Relaxed structures from a DFT study of these cases:
- a Ga dangling bond (backed by three N) with added F near the interface of Al2SiO5 on GaN(0001)
- a Ga dangling bond (backed by three N) near the interface of Al2SiO5 on GaN(0001)

They can include metastable forms and reference structures, such as a clean host or a free molecule. Learned potentials proposed many of the starting structures, and made any amorphous part.

A periodic cell (Al30FGa75H4N75O76Si15, charge +3, net moment 2 μB), relaxed in r2SCAN:
276
Lattice="11.4785 0 0 -0.4415 11.47 0 0.5053 -0.5656 23.5528" pbc="T T T"
N 3.584 0.911 -0.001
N 0.468 1.658 0.049
N 2.69 3.961 0.046
N 8.061 5.566 0.044
N 10.28 7.845 0.037
N 7.233 8.608 0.019
N 0.994 10.123 0.015
N 9.385 10.856 0.039
Ga 8.44 0.678 0.403
Ga 5.373 1.485 0.461
Ga 7.527 3.761 0.46
Ga 4.491 4.519 0.543
Ga 9.869 6.007 0.54
Ga 3.631 7.531 0.492
Ga 5.836 9.821 0.523
Ga 2.815 10.541 0.548
Ga 2.257 2.189 0.635
Ga 10.708 3.016 0.571
Ga 1.417 5.298 0.564
Ga 6.682 6.838 0.588
Ga 0.582 8.323 0.62
Ga 8.932 9.067 0.685
Ga -0.329 11.358 0.667
N 8.457 0.648 2.436
N 5.391 1.438 2.46
N 7.565 3.757 2.478
N 4.496 4.496 2.534
N 1.434 5.295 2.536
N 9.807 6.046 2.524
N 3.612 7.555 2.51
N 5.838 9.87 2.508
N 2.75 10.611 2.53
N 2.305 2.187 2.573
N 10.691 2.974 2.622
N 6.715 6.807 2.564
N 0.556 8.322 2.567
N 8.94 9.094 2.618
N -0.352 11.352 2.598
Ga 8.877 2.454 2.769
Ga 6.691 0.169 3.121
Ga 5.802 3.22 3.113
Ga 11.151 4.822 3.112
Ga 8.04 5.537 3.131
Ga 4.936 6.287 3.136
Ga 4.068 9.33 3.137
Ga 3.642 0.908 3.163
Ga 0.568 1.648 3.152
Ga 2.74 3.994 3.152
Ga 1.887 7.061 3.195
Ga 10.271 7.816 3.193
Ga 7.148 8.59 3.168
Ga 1.006 10.096 3.205
Ga 9.354 10.88 3.178
F 8.836 2.427 4.985
N 6.695 0.175 5.102
N 3.626 0.918 5.136
N 0.559 1.655 5.13
N 5.799 3.215 5.093
N 2.714 3.978 5.132
N 11.141 4.803 5.088
N 8.052 5.518 5.116
N 4.943 6.282 5.114
N 7.156 8.599 5.138
N 4.052 9.343 5.115
N 9.371 10.892 5.146
N 1.864 7.061 5.153
N 10.267 7.815 5.157
N 0.976 10.117 5.168
Ga 10.807 3.011 5.412
Ga 11.579 -0.107 5.83
Ga 5.37 1.442 5.777
Ga 2.338 2.199 5.803
Ga 7.377 3.913 5.826
Ga 4.459 4.523 5.757
Ga 1.448 5.29 5.78
Ga 9.813 6.041 5.775
Ga 6.687 6.826 5.756
Ga 3.636 7.564 5.778
Ga 0.557 8.335 5.812
Ga 8.93 9.062 5.781
Ga 5.789 9.828 5.77
Ga 2.746 10.607 5.809
Ga 8.397 0.419 5.856
N 10.145 2.829 7.219
N 8.436 0.61 7.737
N 5.39 1.452 7.72
N 7.501 3.755 7.713
N 4.475 4.52 7.71
N 1.481 5.317 7.728
N 9.834 6.031 7.716
N 6.713 6.788 7.705
N 3.663 7.564 7.725
N 8.928 9.101 7.735
N 5.811 9.839 7.722
N 11.567 -0.096 7.794
N 2.371 2.19 7.776
N 0.566 8.348 7.769
N 2.746 10.604 7.779
N 11.124 3.095 7.989
Ga 8.054 5.549 8.344
Ga 6.649 0.135 8.373
Ga 3.676 0.889 8.433
Ga 8.631 2.383 8.409
Ga 5.728 3.246 8.402
Ga 2.749 4.013 8.422
Ga 4.947 6.281 8.411
Ga 1.928 7.093 8.405
Ga 10.268 7.846 8.374
Ga 7.151 8.572 8.368
Ga 4.065 9.312 8.437
Ga 0.736 1.541 8.529
Ga 11.253 5.005 8.49
Ga 1.001 10.104 8.486
Ga 9.362 10.85 8.467
N 8.079 5.546 10.248
N 6.711 0.221 10.272
N 8.942 2.483 10.294
N 5.806 3.261 10.326
N 1.899 7.053 10.328
N 10.301 7.814 10.3
N 7.143 8.564 10.299
N 3.645 0.904 10.395
N 0.534 1.666 10.421
N 2.741 4.008 10.381
N 11.179 4.793 10.374
N 4.94 6.256 10.362
N 4.072 9.292 10.381
N 9.317 10.855 10.419
N 0.981 10.163 10.488
Ga 2.323 2.212 10.949
Ga 7.589 3.803 10.883
Ga 9.817 6.064 10.921
Ga 6.712 6.779 10.915
Ga 5.84 9.869 10.922
Ga 8.436 0.691 10.997
Ga 5.407 1.454 10.975
Ga 10.711 3.008 10.973
Ga 1.462 5.314 11.04
Ga 0.579 8.316 10.963
Ga 8.901 9.012 11.026
Ga 11.494 -0.094 11.115
Ga 4.504 4.517 11.093
Ga 3.64 7.523 11.137
Ga 2.818 10.575 11.145
H 9.02 8.646 12.498
O 6.058 10.39 12.601
O 7.591 3.82 12.713
O 9.788 5.682 12.737
O 6.841 6.392 12.688
O 8.376 1.088 12.836
O 5.468 1.812 12.813
O 2.244 2.099 12.784
O 0.942 8.178 12.752
O 11.098 0.361 12.932
O 11.097 3.152 12.867
O 4.169 4.153 12.94
O 1.185 5.44 12.909
O 3.56 7.046 12.896
O 3.33 10.389 12.891
Al 7.127 2.25 13.429
Al 0.617 1.783 13.543
Al 11.126 4.819 13.534
Al 3.88 2.222 13.642
Al 8.19 5.426 13.554
Al 2.173 6.627 13.847
Al 9.514 0.169 13.918
O 8.148 10.082 14.032
Si 6.459 10.083 14.101
Si 0.55 8.812 14.189
Al 6.344 7.042 14.298
O 1.334 10.197 14.432
Si 2.88 10.764 14.387
Si 4.293 4.745 14.483
O 10.49 8.869 14.478
O 3.47 0.861 14.639
O 8.116 7.025 14.637
O 5.919 8.653 14.587
O 8.806 4.453 14.888
O 5.582 5.581 14.858
Al 8.839 8.619 14.882
O 7.128 2.408 15.09
O 2.968 5.499 15.132
O 1.167 7.54 15.087
O 6.479 -0.273 15.156
O 0.795 1.77 15.211
O 4.099 3.232 15.16
O 11.21 5.247 15.298
O 9.745 0.773 15.479
O 3.559 10.257 15.847
Si 9.779 4.761 16.07
Al 0.099 6.768 16.447
O 8.623 9.219 16.448
Al 5.616 -0.375 16.649
Al 1.076 0.867 16.597
Si 6.693 2.447 16.584
Al 3.663 2.405 16.793
O 5.329 1.527 16.854
O 10.119 3.403 16.942
O 0.758 10.612 16.876
Al 9.511 1.365 17.034
O 1.763 3.529 17.047
Al 2.776 5.052 17.008
O 9.69 6.134 16.968
O 6.635 3.904 17.221
O 2.707 0.995 17.309
O 1.456 6.195 17.436
O 11.152 8.176 17.386
Al 2.655 10.649 17.39
O 7.795 1.615 17.53
O 3.886 6.621 17.702
O 6.7 6.808 17.723
Al 0.241 3.261 17.797
O 4.029 3.901 17.761
O 6.523 10.132 17.753
O 11.311 1.405 17.919
Si 8.136 9.707 17.851
Si 0.387 9.446 17.962
O 9.362 -0.274 18.243
Al 8.421 6.756 18.227
O 2.02 9.076 18.187
O 4.207 10.819 18.211
Al 2.407 7.352 18.444
Si 5.315 6.913 18.521
Al 5.587 4.099 18.589
O 8.419 8.457 18.86
Al 5.43 10.074 19.208
O 11.244 10.195 19.217
Al 10.747 0.142 19.263
O 11.325 4.092 19.298
O 8.807 5.317 19.271
O 4.951 8.31 19.3
Al 7.537 1.712 19.367
O 9.153 2.541 19.482
O 5.4 5.595 19.548
O 6.212 2.819 19.634
Si 9.716 4.098 19.701
O 7.083 0.073 19.94
O 2.056 6.98 20.046
O 10.668 0.892 20.921
O 5.346 10.029 21.076
O 1.752 -0.372 21.294
O 1.408 2.554 21.273
O 10.053 3.825 21.335
O 2.321 4.719 21.259
O 9.382 7.294 21.282
O 6.355 7.49 21.333
O 2.934 9.043 21.345
O 8.046 9.874 21.343
O 7.643 1.935 21.359
O 4.598 2.583 21.388
Al 0.443 4.224 21.433
O 0.27 6.017 21.45
O 0.225 8.65 21.432
Al 9.415 2.133 21.519
Si 6.223 2.916 21.472
O 6.691 4.457 21.501
Al 5.674 5.864 21.47
Si 2.421 6.345 21.466
O 4.053 6.664 21.49
Al 4.612 8.424 21.468
Si 6.747 10.808 21.452
Al 7.93 8.147 21.647
Al 0.829 0.983 21.731
Al 3.041 3.197 21.742
Si 10.871 7.314 21.822
Si 1.522 9.583 21.782
H 4.046 0.343 22.529
H 8.526 5.023 22.576
H 9.904 10.196 22.573
N 7.164 -0.352 23.238
N 2.31 6.516 23.343
N 6.286 2.682 23.404
N 9.45 1.927 23.454
N 11.689 4.17 23.472
N 5.471 5.711 23.517
N 4.625 8.729 23.469

A periodic cell (Al30FGa75H4N75O76Si15, charge +3, net moment 2 μB), relaxed in r2SCAN:
276
Lattice="11.4785 0 0 -0.4415 11.47 0 0.5053 -0.5656 23.5528" pbc="T T T"
N 3.586 0.911 0.021
N 10.299 7.863 0.037
N 7.256 8.613 0.018
N 9.363 10.877 0.035
N 0.455 1.674 0.066
N 2.698 3.953 0.06
N 8.076 5.559 0.064
Ga -0.286 11.304 0.369
Ga 8.437 0.738 0.478
Ga 5.383 1.494 0.481
Ga 7.551 3.749 0.525
Ga 4.512 4.518 0.549
Ga 3.657 7.526 0.483
Ga 5.862 9.832 0.519
Ga 2.859 10.527 0.529
Ga 2.258 2.189 0.632
Ga 10.645 3.045 0.57
Ga 1.414 5.28 0.577
Ga 9.878 6.019 0.556
Ga 6.704 6.838 0.586
Ga 0.611 8.288 0.607
Ga 8.945 9.082 0.694
N -0.036 11.02 2.301
N 8.385 0.734 2.478
N 5.347 1.46 2.478
N 7.569 3.764 2.508
N 4.509 4.507 2.536
N 9.799 6.102 2.539
N 3.628 7.551 2.511
N 5.873 9.882 2.51
N 2.836 10.591 2.524
N 2.293 2.199 2.609
N 10.597 3.12 2.564
N 1.424 5.258 2.557
N 6.723 6.817 2.558
N 0.593 8.235 2.559
N 8.954 9.139 2.631
N 11.232 0.312 3.078
Ga 0.521 2.054 3.091
Ga 5.814 3.238 3.15
Ga 4.958 6.29 3.148
Ga 6.635 0.199 3.161
Ga 3.631 0.9 3.189
Ga 8.851 2.501 3.161
Ga 2.78 4.024 3.174
Ga 11.113 4.884 3.189
Ga 8.035 5.544 3.162
Ga 1.927 6.994 3.214
Ga 10.275 7.85 3.22
Ga 7.15 8.576 3.187
Ga 4.144 9.303 3.161
Ga 1.238 9.877 3.244
Ga 9.04 10.894 3.33
N 6.706 0.178 5.129
N 8.906 2.456 5.124
N 5.81 3.226 5.117
N 2.734 3.994 5.141
N 11.138 4.786 5.143
N 8.042 5.526 5.13
N 4.94 6.294 5.115
N 7.135 8.585 5.145
N 4.06 9.349 5.133
N 0.994 10.103 5.149
N 3.61 0.918 5.15
F 0.546 1.83 5.208
N 1.874 7.044 5.166
N 10.262 7.85 5.172
N 9.281 10.869 5.236
Ga 5.406 1.45 5.793
Ga 7.549 3.758 5.777
Ga 4.524 4.539 5.785
Ga 1.429 5.274 5.823
Ga 9.788 6.075 5.79
Ga 6.692 6.795 5.776
Ga 3.645 7.564 5.807
Ga 0.559 8.284 5.848
Ga 8.868 9.042 5.846
Ga 5.816 9.858 5.805
Ga 8.431 0.709 5.861
Ga 2.552 2.285 5.92
Ga 10.483 3.175 5.881
Ga 2.766 10.606 5.855
Ga 11.043 11.098 5.894
N 5.362 1.46 7.729
N 10.68 2.979 7.742
N 7.588 3.73 7.72
N 4.487 4.507 7.726
N 9.822 6.034 7.72
N 6.692 6.792 7.718
N 3.635 7.558 7.744
N 5.815 9.864 7.747
N 11.554 -0.106 7.771
N 8.476 0.693 7.777
N 2.296 2.203 7.792
N 1.425 5.27 7.751
N 0.557 8.355 7.782
N 8.916 9.082 7.774
N 2.736 10.609 7.794
Ga 8.037 5.534 8.333
Ga 6.69 0.188 8.378
Ga 0.507 1.692 8.402
Ga 8.903 2.474 8.428
Ga 5.806 3.248 8.391
Ga 2.747 4.027 8.446
Ga 11.148 4.779 8.406
Ga 4.936 6.278 8.428
Ga 1.887 7.056 8.421
Ga 10.264 7.815 8.4
Ga 7.132 8.568 8.395
Ga 3.642 0.901 8.458
Ga 4.065 9.313 8.454
Ga 0.994 10.122 8.514
Ga 9.312 10.858 8.467
N 8.063 5.544 10.246
N 6.694 0.221 10.283
N 0.488 1.687 10.342
N 5.801 3.262 10.324
N 11.157 4.75 10.329
N 1.882 7.048 10.338
N 10.295 7.806 10.319
N 7.129 8.562 10.319
N 3.625 0.908 10.398
N 8.936 2.487 10.359
N 2.729 4.003 10.386
N 4.926 6.253 10.372
N 4.056 9.291 10.393
N 9.299 10.853 10.417
N 0.966 10.167 10.495
Ga 2.272 2.2 10.911
Ga 7.583 3.797 10.886
Ga 9.816 6.035 10.892
Ga 6.705 6.772 10.922
Ga 5.828 9.874 10.927
Ga 8.421 0.704 10.994
Ga 5.393 1.462 10.969
Ga 10.688 3.002 11.013
Ga 1.42 5.3 11.009
Ga 0.567 8.314 10.976
Ga 8.894 9.01 11.034
Ga 11.475 -0.067 11.078
Ga 4.493 4.507 11.088
Ga 3.626 7.516 11.142
Ga 2.806 10.581 11.151
H 9.017 8.659 12.509
O 6.04 10.361 12.615
O 7.564 3.823 12.723
O 9.782 5.667 12.72
O 6.829 6.394 12.695
O 8.351 1.076 12.845
O 5.449 1.811 12.813
O 2.225 2.077 12.757
O 0.955 8.189 12.764
O 11.089 0.371 12.91
O 11.1 3.152 12.893
O 4.149 4.153 12.938
O 1.168 5.45 12.891
O 3.559 7.053 12.906
O 3.317 10.415 12.898
Al 7.109 2.248 13.427
Al 0.612 1.776 13.546
Al 11.12 4.824 13.533
Al 8.185 5.42 13.544
Al 3.858 2.231 13.627
Al 2.156 6.636 13.832
Al 9.506 0.169 13.904
O 8.145 10.081 14.046
Si 6.456 10.077 14.112
Si 0.551 8.822 14.199
Al 6.342 7.039 14.305
O 1.329 10.209 14.448
Si 2.872 10.783 14.394
Si 4.28 4.752 14.477
O 10.49 8.871 14.487
O 8.118 7.017 14.634
O 5.93 8.651 14.626
O 3.455 0.882 14.653
O 8.806 4.457 14.888
O 5.566 5.585 14.866
Al 8.836 8.612 14.875
O 7.13 2.411 15.09
O 2.95 5.501 15.128
O 1.165 7.547 15.096
O 6.477 -0.267 15.156
O 0.797 1.765 15.214
O 4.09 3.238 15.156
O 11.209 5.255 15.3
O 9.751 0.77 15.466
O 3.558 10.273 15.854
Si 9.778 4.769 16.068
Al 0.1 6.776 16.45
O 8.631 9.176 16.459
Al 5.618 -0.375 16.647
Al 1.085 0.872 16.602
Si 6.697 2.45 16.582
Al 3.671 2.401 16.778
O 5.335 1.529 16.858
O 10.112 3.41 16.946
O 0.764 10.617 16.891
Al 9.515 1.369 17.013
O 1.752 3.532 17.047
Al 2.767 5.047 16.994
O 9.695 6.14 16.971
O 6.639 3.903 17.231
O 2.712 1.001 17.324
O 1.46 6.198 17.442
O 11.16 8.176 17.413
Al 2.663 10.655 17.4
O 7.804 1.619 17.528
O 3.896 6.637 17.711
O 6.709 6.814 17.724
O 6.531 10.131 17.742
Al 11.712 3.268 17.796
O 4.025 3.903 17.754
Si 8.14 9.702 17.846
O 11.307 1.411 17.918
Si 0.396 9.451 17.975
O 9.373 -0.281 18.225
Al 8.429 6.77 18.224
O 2.028 9.08 18.202
O 4.219 10.818 18.22
Al 2.41 7.351 18.446
Si 5.327 6.917 18.524
Al 5.581 4.095 18.588
O 8.414 8.468 18.881
Al 10.746 0.147 19.25
Al 5.457 10.086 19.211
O 11.263 10.212 19.233
O 11.323 4.089 19.307
O 8.812 5.336 19.278
O 4.986 8.313 19.323
Al 7.529 1.714 19.357
O 9.134 2.557 19.505
O 5.411 5.594 19.55
O 6.199 2.812 19.64
Si 9.713 4.111 19.707
O 7.114 0.063 19.924
O 2.077 6.977 20.056
O 10.668 0.906 20.907
O 5.391 10.038 21.087
O 2.998 9.088 21.246
O 1.421 2.562 21.275
O 10.052 3.835 21.341
O 2.343 4.71 21.254
O 9.404 7.31 21.281
O 6.388 7.483 21.332
O 1.729 -0.377 21.35
O 7.626 1.9 21.363
O 4.606 2.557 21.416
Al 0.443 4.229 21.431
O 0.28 6.014 21.449
Al 4.657 8.421 21.425
O 0.265 8.633 21.398
O 8.081 9.898 21.368
Al 9.398 2.143 21.507
Si 6.23 2.902 21.485
O 6.705 4.441 21.503
Al 5.702 5.858 21.465
Si 2.456 6.328 21.464
O 4.079 6.667 21.491
Si 6.779 10.836 21.462
Al 7.953 8.162 21.639
Al 0.816 1.009 21.715
Al 3.055 3.193 21.75
Si 1.576 9.551 21.715
Si 10.892 7.315 21.815
H 4.051 0.36 22.551
H 8.546 4.992 22.595
H 9.743 10.224 22.572
N 7.179 -0.341 23.262
N 2.339 6.49 23.342
N 9.442 1.935 23.425
N 6.306 2.684 23.423
N 11.693 4.179 23.463
N 5.492 5.707 23.513
N 4.655 8.72 23.45
N 1.575 9.491 23.497

A periodic cell (Al30FGa75H4N75O76Si15, charge +2, net moment 1 μB), relaxed in r2SCAN:
276
Lattice="11.4785 0 0 -0.4415 11.47 0 0.5053 -0.5656 23.5528" pbc="T T T"
N 7.229 8.604 0.007
N 1.006 10.115 0.033
N 9.358 10.856 0.034
N 3.587 0.93 0.06
N 0.454 1.66 0.14
N 2.693 3.953 0.101
N 8.075 5.557 0.062
N 10.287 7.845 0.052
Ga 8.447 0.716 0.465
Ga 5.406 1.494 0.471
Ga 7.553 3.745 0.514
Ga 4.519 4.529 0.547
Ga 3.639 7.533 0.5
Ga 5.846 9.826 0.53
Ga 10.627 3.04 0.575
Ga 1.41 5.296 0.602
Ga 9.873 6.009 0.588
Ga 6.694 6.83 0.587
Ga 0.589 8.315 0.643
Ga 2.827 10.544 0.566
Ga -0.356 11.314 0.643
Ga 2.248 2.194 0.695
Ga 8.921 9.059 0.688
N 8.495 0.677 2.468
N 5.496 1.445 2.454
N 10.545 3.038 2.542
N 7.566 3.77 2.491
N 4.572 4.553 2.519
N 3.616 7.558 2.517
N 5.846 9.873 2.513
N 2.763 10.626 2.545
N 1.426 5.292 2.571
N 9.837 6.036 2.559
N 6.739 6.815 2.552
N 0.565 8.341 2.585
N 8.924 9.052 2.611
N 11.052 11.263 2.584
N 2.577 2.263 2.689
Ga 0.077 1.581 3.019
Ga 6.758 0.156 3.161
Ga 3.857 0.831 3.213
Ga 8.793 2.481 3.159
Ga 5.83 3.246 3.152
Ga 2.86 4.185 3.213
Ga 11.146 4.774 3.204
Ga 8.051 5.537 3.165
Ga 4.982 6.329 3.157
Ga 1.885 7.078 3.22
Ga 10.278 7.809 3.216
Ga 7.141 8.576 3.19
Ga 4.084 9.321 3.164
Ga 1.017 10.118 3.228
Ga 9.278 10.812 3.216
N 1.698 2.028 3.729
N 6.755 0.162 5.123
N 3.753 0.879 5.149
N 8.872 2.458 5.12
N 5.825 3.234 5.112
N 2.811 4.089 5.148
N 8.057 5.525 5.13
N 4.969 6.312 5.118
N 7.146 8.583 5.144
N 4.07 9.343 5.131
N 11.156 4.741 5.15
N 1.873 7.062 5.168
N 10.276 7.833 5.169
N 0.994 10.14 5.178
N 9.334 10.846 5.163
F 0.099 1.556 5.436
Ga 2.507 2.258 5.644
Ga 8.484 0.671 5.819
Ga 5.471 1.449 5.803
Ga 7.557 3.758 5.778
Ga 4.563 4.556 5.799
Ga 1.442 5.283 5.815
Ga 9.813 6.058 5.781
Ga 6.716 6.802 5.777
Ga 3.653 7.565 5.801
Ga 0.57 8.316 5.834
Ga 8.887 9.051 5.81
Ga 5.827 9.855 5.792
Ga 2.778 10.606 5.839
Ga 10.466 3.14 5.891
Ga 11.039 11.108 5.951
N 2.279 2.191 7.628
N 5.391 1.463 7.732
N 7.598 3.73 7.722
N 4.507 4.509 7.732
N 1.427 5.272 7.743
N 9.831 6.034 7.715
N 6.703 6.789 7.721
N 3.644 7.557 7.74
N 5.823 9.862 7.74
N 11.55 -0.131 7.829
N 8.498 0.679 7.755
N 10.669 2.987 7.761
N 0.567 8.353 7.779
N 8.924 9.082 7.754
N 2.742 10.605 7.784
Ga 8.049 5.532 8.328
Ga 6.709 0.184 8.365
Ga 3.63 0.923 8.378
Ga 0.522 1.691 8.357
Ga 8.907 2.462 8.422
Ga 5.82 3.248 8.386
Ga 2.744 3.989 8.365
Ga 11.152 4.775 8.396
Ga 4.942 6.28 8.423
Ga 1.894 7.053 8.408
Ga 10.273 7.818 8.384
Ga 7.144 8.568 8.38
Ga 4.071 9.318 8.44
Ga 1.003 10.116 8.515
Ga 9.317 10.846 8.479
N 8.072 5.542 10.244
N 6.703 0.218 10.276
N 3.627 0.915 10.345
N 0.498 1.685 10.317
N 5.811 3.262 10.318
N 2.733 3.989 10.332
N 11.162 4.751 10.323
N 1.893 7.045 10.33
N 10.303 7.807 10.312
N 7.136 8.559 10.309
N 8.938 2.48 10.359
N 4.932 6.254 10.369
N 4.064 9.293 10.383
N 9.297 10.843 10.433
N 0.975 10.161 10.501
Ga 5.392 1.461 10.938
Ga 2.278 2.196 10.88
Ga 7.591 3.794 10.88
Ga 9.824 6.035 10.883
Ga 6.711 6.77 10.911
Ga 5.836 9.873 10.913
Ga 8.424 0.7 10.997
Ga 10.698 2.996 10.987
Ga 1.433 5.289 10.975
Ga 0.577 8.309 10.969
Ga 8.898 9 11.035
Ga 11.482 -0.066 11.058
Ga 4.489 4.5 11.052
Ga 3.634 7.519 11.132
Ga 2.814 10.592 11.12
H 9.003 8.614 12.506
O 6.032 10.347 12.61
O 2.231 2.073 12.733
O 7.564 3.825 12.719
O 9.788 5.665 12.717
O 6.84 6.401 12.69
O 8.347 1.077 12.849
O 5.447 1.81 12.793
O 0.96 8.171 12.766
O 11.09 0.374 12.899
O 11.107 3.15 12.877
O 4.143 4.158 12.912
O 1.183 5.445 12.867
O 3.565 7.07 12.903
O 3.315 10.451 12.876
Al 7.103 2.25 13.419
Al 0.619 1.773 13.524
Al 11.137 4.822 13.507
Al 8.188 5.421 13.534
Al 3.859 2.235 13.603
Al 2.149 6.65 13.806
Al 9.51 0.174 13.9
O 8.147 10.084 14.029
Si 6.459 10.076 14.104
Si 0.552 8.822 14.195
Al 6.346 7.041 14.296
O 1.336 10.209 14.434
Si 2.874 10.797 14.377
Si 4.272 4.76 14.45
O 10.492 8.886 14.478
O 3.455 0.895 14.648
O 8.123 7.023 14.634
O 5.938 8.651 14.63
O 5.558 5.59 14.848
O 8.777 4.461 14.892
Al 8.838 8.621 14.867
O 7.12 2.405 15.085
O 4.088 3.245 15.132
O 2.943 5.505 15.105
O 1.158 7.545 15.093
O 6.482 -0.27 15.153
O 0.794 1.747 15.194
O 11.201 5.248 15.279
O 9.747 0.757 15.472
O 3.558 10.279 15.835
Si 9.774 4.761 16.051
Al 0.094 6.768 16.443
O 8.633 9.204 16.445
Al 5.616 -0.374 16.64
Al 1.072 0.856 16.586
Si 6.688 2.447 16.578
Al 3.655 2.396 16.747
O 5.324 1.526 16.845
O 10.11 3.397 16.92
O 0.757 10.602 16.878
Al 9.505 1.356 17.02
O 1.751 3.524 17.008
Al 2.766 5.045 16.97
O 9.699 6.13 16.962
O 6.627 3.899 17.228
O 2.701 0.992 17.305
O 1.455 6.188 17.428
O 11.157 8.166 17.411
Al 2.658 10.649 17.383
O 7.792 1.615 17.529
O 4.013 3.894 17.733
O 3.889 6.626 17.689
O 6.704 6.803 17.73
O 6.532 10.128 17.749
Al 11.712 3.259 17.766
Si 8.144 9.7 17.845
O 11.307 1.403 17.907
Si 0.395 9.442 17.972
O 9.373 -0.282 18.239
Al 8.427 6.753 18.219
O 2.029 9.071 18.186
O 4.213 10.814 18.205
Al 2.408 7.341 18.436
Si 5.312 6.911 18.517
Al 5.56 4.09 18.581
O 8.427 8.453 18.859
Al 5.44 10.073 19.204
O 11.267 10.206 19.228
Al 10.756 0.147 19.261
O 11.326 4.087 19.266
O 8.818 5.322 19.269
O 4.953 8.309 19.298
Al 7.521 1.719 19.367
O 9.143 2.547 19.49
O 5.38 5.59 19.543
O 6.181 2.813 19.634
Si 9.731 4.102 19.69
O 7.091 0.068 19.935
O 2.066 6.969 20.043
O 10.674 0.898 20.921
O 5.353 10.03 21.077
O 7.627 1.934 21.344
O 1.401 2.554 21.34
O 10.071 3.831 21.325
O 2.327 4.711 21.291
O 9.393 7.292 21.292
O 6.355 7.488 21.322
O 2.936 9.057 21.342
O 8.05 9.868 21.336
O 1.739 -0.361 21.355
O 4.592 2.586 21.422
O 0.233 8.65 21.448
Al 9.401 2.14 21.5
Si 6.222 2.919 21.484
Al 0.443 4.228 21.49
O 6.688 4.46 21.492
Al 5.669 5.867 21.467
O 0.295 6.026 21.462
Si 2.414 6.342 21.474
O 4.046 6.672 21.497
Al 4.613 8.428 21.468
Si 6.757 10.809 21.455
Al 7.932 8.141 21.642
Al 0.807 0.989 21.787
Al 3.039 3.193 21.79
Si 10.879 7.313 21.841
Si 1.526 9.584 21.8
H 4.032 0.388 22.591
H 8.556 5.003 22.593
H 9.832 10.204 22.568
N 7.177 -0.35 23.242
N 9.436 1.925 23.404
N 6.305 2.69 23.408
N 2.315 6.51 23.362
N 11.688 4.178 23.486
N 5.476 5.719 23.505
N 4.628 8.735 23.472
